Relaxed structures: Pm-3m LaZn(111) on Pnma Cr3C(010)

2 cells of LaZn(111) on 2 of Cr3C(010), with [10-1] along [100]; the film is strained by −1.8% and −2.3% in the plane and +2.1% along its normal. The learned potential PET-MAD placed the film on the substrate, for up to three pairs of terminations. DFT then relaxed up to 6 Å on each side of the interface, with the rest of the substrate held and the rest of the film rigid, and the same atoms of each slab alone.

The interface (16 C, 48 Cr, 12 La and 12 Zn atoms), relaxed in r2SCAN+rVV10:
88
Lattice="0 5.187 0 -8.9398 0 0 0 0 38.4" pbc="T T F"
C -6.895 0.693 6.986
C -2.425 0.693 6.986
Cr -6.059 2.507 6.961
Cr -1.589 2.507 6.961
C -8.753 3.287 6.985
C -4.283 3.287 6.985
Cr -5.119 5.1 6.957
Cr -0.649 5.1 6.957
Cr -8.255 1.655 7.975
Cr -3.785 1.655 7.975
Cr -7.392 4.248 7.974
Cr -2.922 4.248 7.974
Cr -5.992 0.909 8.854
Cr -1.522 0.909 8.854
Cr -5.18 3.505 8.856
Cr -0.711 3.505 8.856
Cr -8.232 0.158 10.054
Cr -3.762 0.158 10.054
C -4.761 1.926 10.09
C -0.291 1.926 10.09
Cr -7.412 2.753 10.053
Cr -2.942 2.753 10.053
C -6.411 4.521 10.092
C -1.941 4.521 10.092
Cr -5.991 0.904 11.359
Cr -1.521 0.904 11.359
Cr -5.184 3.497 11.359
Cr -0.714 3.497 11.359
Cr -8.226 1.69 12.086
Cr -3.756 1.69 12.086
Cr -7.419 4.283 12.086
Cr -2.949 4.283 12.086
C -7.023 0.654 13.362
C -2.553 0.654 13.362
Cr -6.016 2.464 13.362
Cr -1.546 2.464 13.362
C -8.622 3.247 13.362
C -4.152 3.247 13.362
Cr -5.159 5.058 13.362
Cr -0.689 5.058 13.362
Cr -8.229 1.684 14.641
Cr -3.741 1.704 14.639
Cr -7.432 4.296 14.637
Cr -2.946 4.273 14.635
Cr -5.983 0.912 15.367
Cr -1.523 0.918 15.392
Cr -5.187 3.501 15.394
Cr -0.712 3.509 15.399
C -4.772 1.938 16.636
C -0.271 1.939 16.617
C -6.413 4.526 16.602
C -1.973 4.519 16.585
Cr -8.25 0.149 16.715
Cr -3.788 0.162 16.653
Cr -2.935 2.725 16.701
Cr -7.396 2.751 16.653
Cr -6.093 0.923 17.822
Cr -1.508 0.918 17.855
Cr -5.113 3.523 17.882
Cr -0.723 3.543 17.873
Cr -7.179 4.107 18.645
Cr -2.83 4.481 18.629
Cr -4.004 1.405 18.681
Cr -8.345 1.971 18.718
Zn -1.869 2.436 19.896
Zn -6.362 0.91 20.206
La -0.428 5.07 20.743
La -4.97 3.446 20.868
Zn -3.419 0.755 21.242
Zn -7.925 2.568 21.455
La -1.956 3.036 23.02
La -6.391 0.214 23.137
Zn -0.449 0.424 24.098
Zn -4.887 2.856 24.118
La -3.404 0.342 25.131
La -7.874 2.935 25.131
Zn -6.384 0.342 26.232
Zn -1.914 2.935 26.232
La -0.428 0.338 27.271
La -4.898 2.931 27.271
Zn -3.404 0.34 28.436
Zn -7.873 2.933 28.436
La -6.386 0.333 29.459
La -1.916 2.927 29.459
Zn -0.427 0.328 30.569
Zn -4.897 2.922 30.569
La -3.409 0.321 31.536
La -7.879 2.915 31.536

The strained slab of Pm-3m LaZn(111) alone (12 La and 12 Zn atoms), relaxed in r2SCAN+rVV10:
24
Lattice="0 5.187 0 -8.9398 0 0 0 0 25.6" pbc="T T F"
Zn -6.418 0.334 7.028
Zn -1.948 2.928 7.028
La -0.468 0.334 7.682
La -4.938 2.927 7.682
Zn -3.465 0.334 8.743
Zn -7.935 2.928 8.743
La -6.454 0.334 10.022
La -1.984 2.928 10.022
Zn -0.509 0.334 10.883
Zn -4.979 2.927 10.883
La -3.499 0.334 12.087
La -7.969 2.927 12.087
Zn -6.479 0.334 13.187
Zn -2.01 2.927 13.187
La -0.524 0.33 14.227
La -4.994 2.923 14.227
Zn -3.499 0.332 15.392
Zn -7.969 2.925 15.392
La -6.481 0.325 16.415
La -2.011 2.919 16.415
Zn -0.522 0.32 17.524
Zn -4.992 2.914 17.524
La -3.504 0.313 18.492
La -7.974 2.906 18.492

The interface (16 C, 48 Cr, 12 La and 12 Zn atoms), relaxed in r2SCAN+rVV10:
88
Lattice="0 5.187 0 -8.9398 0 0 0 0 38.4" pbc="T T F"
C -6.895 0.693 7.022
C -2.425 0.693 7.022
Cr -6.059 2.507 6.997
Cr -1.589 2.507 6.997
C -8.753 3.287 7.021
C -4.283 3.287 7.021
Cr -5.119 5.1 6.993
Cr -0.649 5.1 6.993
Cr -8.255 1.655 8.011
Cr -3.785 1.655 8.011
Cr -7.392 4.248 8.01
Cr -2.922 4.248 8.01
Cr -5.992 0.909 8.889
Cr -1.522 0.909 8.889
Cr -5.18 3.505 8.892
Cr -0.711 3.505 8.892
Cr -8.232 0.158 10.089
Cr -3.762 0.158 10.089
C -4.761 1.926 10.126
C -0.291 1.926 10.126
Cr -7.412 2.753 10.088
Cr -2.942 2.753 10.088
C -6.411 4.521 10.128
C -1.941 4.521 10.128
Cr -5.991 0.904 11.395
Cr -1.521 0.904 11.395
Cr -5.184 3.497 11.395
Cr -0.714 3.497 11.395
Cr -8.226 1.69 12.121
Cr -3.756 1.69 12.121
Cr -7.419 4.283 12.121
Cr -2.949 4.283 12.121
C -7.023 0.654 13.398
C -2.553 0.654 13.398
Cr -6.016 2.464 13.398
Cr -1.546 2.464 13.398
C -8.622 3.247 13.398
C -4.152 3.247 13.398
Cr -5.159 5.058 13.398
Cr -0.689 5.058 13.398
Cr -8.228 1.695 14.655
Cr -3.777 1.678 14.651
Cr -7.402 4.283 14.657
Cr -2.936 4.28 14.65
Cr -5.986 0.911 15.444
Cr -1.521 0.922 15.399
Cr -5.181 3.516 15.433
Cr -0.702 3.502 15.425
Cr -2.933 2.749 16.629
Cr -8.3 0.126 16.668
Cr -3.735 0.145 16.695
C -4.772 1.903 16.695
C -0.266 1.961 16.651
Cr -7.362 2.724 16.698
C -1.917 4.504 16.663
C -6.449 4.558 16.659
Cr -1.464 0.896 17.838
Cr -5.238 3.509 17.868
Cr -0.829 3.429 18.05
Cr -5.875 0.836 18.073
Cr -7.914 1.874 18.626
Cr -3.468 1.887 18.563
Cr -7.739 4.532 18.604
Cr -3.263 4.363 18.674
La -1.2 0.777 20.464
La -5.741 3.219 20.484
Zn -4.258 0.603 20.591
Zn -8.742 3.364 20.667
La -7.276 0.745 21.956
La -2.89 3.255 21.954
Zn -1.322 0.684 23.513
Zn -5.804 3.299 23.538
La -4.29 0.707 24.304
La -8.772 3.297 24.307
Zn -7.258 0.713 25.446
Zn -2.788 3.307 25.446
La -1.298 0.713 26.547
La -5.768 3.307 26.547
Zn -4.274 0.713 27.675
Zn -8.744 3.306 27.675
La -7.259 0.707 28.617
La -2.789 3.3 28.617
Zn -1.299 0.701 29.95
Zn -5.769 3.294 29.95
La -4.285 0.698 31.033
La -8.755 3.291 31.033
Zn -7.275 0.698 31.534
Zn -2.805 3.292 31.534

The strained slab of Pm-3m LaZn(111) alone (12 La and 12 Zn atoms), relaxed in r2SCAN+rVV10:
24
Lattice="0 5.187 0 -8.9398 0 0 0 0 25.6" pbc="T T F"
La -1.238 0.674 7.127
La -5.708 3.268 7.127
Zn -4.207 0.674 8.078
Zn -8.677 3.267 8.078
La -7.211 0.674 9.238
La -2.741 3.268 9.238
Zn -1.253 0.674 10.26
Zn -5.723 3.267 10.26
La -4.221 0.674 11.359
La -8.691 3.267 11.359
Zn -7.213 0.674 12.409
Zn -2.743 3.267 12.409
La -1.254 0.674 13.51
La -5.723 3.267 13.51
Zn -4.23 0.673 14.638
Zn -8.7 3.267 14.638
La -7.214 0.668 15.58
La -2.744 3.261 15.58
Zn -1.255 0.661 16.913
Zn -5.724 3.255 16.913
La -4.241 0.659 17.996
La -8.711 3.252 17.996
Zn -7.231 0.659 18.497
Zn -2.761 3.253 18.497

The interface (16 C, 48 Cr, 12 La and 12 Zn atoms), relaxed in r2SCAN+rVV10:
88
Lattice="0 5.187 0 -8.9398 0 0 0 0 38.4" pbc="T T F"
Cr -8.333 1.56 6.902
Cr -3.863 1.56 6.902
Cr -7.313 4.159 6.899
Cr -2.843 4.159 6.899
Cr -6.011 2.429 7.804
Cr -1.541 2.429 7.804
Cr -5.166 5.018 7.804
Cr -0.696 5.018 7.804
C -6.934 0.665 7.915
C -2.464 0.665 7.915
C -8.708 3.258 7.912
C -4.238 3.258 7.912
Cr -8.265 1.634 9.117
Cr -3.795 1.634 9.117
Cr -7.385 4.229 9.121
Cr -2.915 4.229 9.121
Cr -6.033 0.919 9.886
Cr -1.563 0.919 9.886
Cr -5.141 3.512 9.886
Cr -0.671 3.512 9.886
C -4.789 1.942 11.146
C -0.319 1.942 11.146
C -6.383 4.535 11.148
C -1.913 4.535 11.148
Cr -8.252 0.158 11.17
Cr -3.782 0.158 11.17
Cr -7.394 2.751 11.171
Cr -2.924 2.751 11.171
Cr -5.991 0.904 12.435
Cr -1.521 0.904 12.435
Cr -5.184 3.497 12.435
Cr -0.714 3.497 12.435
Cr -8.226 1.69 13.161
Cr -3.756 1.69 13.161
Cr -7.419 4.283 13.161
Cr -2.949 4.283 13.161
C -7.005 0.653 14.427
C -2.581 0.651 14.449
Cr -5.989 2.449 14.441
Cr -1.571 2.457 14.441
C -8.642 3.248 14.424
Cr -5.134 5.053 14.435
Cr -0.713 5.051 14.438
C -4.12 3.241 14.451
Cr -8.223 1.681 15.693
Cr -7.418 4.267 15.692
Cr -3.772 1.687 15.762
Cr -2.937 4.29 15.753
Cr -5.991 0.91 16.431
Cr -1.546 0.933 16.442
Cr -5.164 3.525 16.434
Cr -0.719 3.531 16.416
C -0.245 1.916 17.549
C -6.501 4.481 17.575
Cr -8.288 0.138 17.738
C -4.801 1.966 17.71
Cr -3.724 0.193 17.798
Cr -7.402 2.733 17.817
Cr -2.939 2.815 17.825
C -1.851 4.598 17.808
Cr -6.043 0.76 18.87
Cr -1.505 1.22 18.934
Cr -0.578 3.403 18.879
Cr -5.157 3.702 18.853
Zn -3.911 1.71 19.977
Zn -8.412 0.164 20.207
La -2.636 4.346 20.785
La -7.155 2.7 20.964
Zn -5.609 5.184 21.345
Zn -1.153 1.844 21.501
La -4.16 2.307 23.014
La -8.632 4.672 23.134
Zn -2.664 4.879 24.117
Zn -7.104 2.125 24.154
La -1.151 2.211 25.146
La -5.621 4.805 25.146
Zn -4.131 2.211 26.246
Zn -8.601 4.805 26.246
La -7.115 2.207 27.286
La -2.645 4.801 27.286
Zn -1.151 2.209 28.451
Zn -5.621 4.803 28.451
La -4.133 2.203 29.474
La -8.603 4.796 29.474
Zn -7.114 2.198 30.583
Zn -2.644 4.791 30.583
La -1.156 2.191 31.551
La -5.626 4.784 31.551
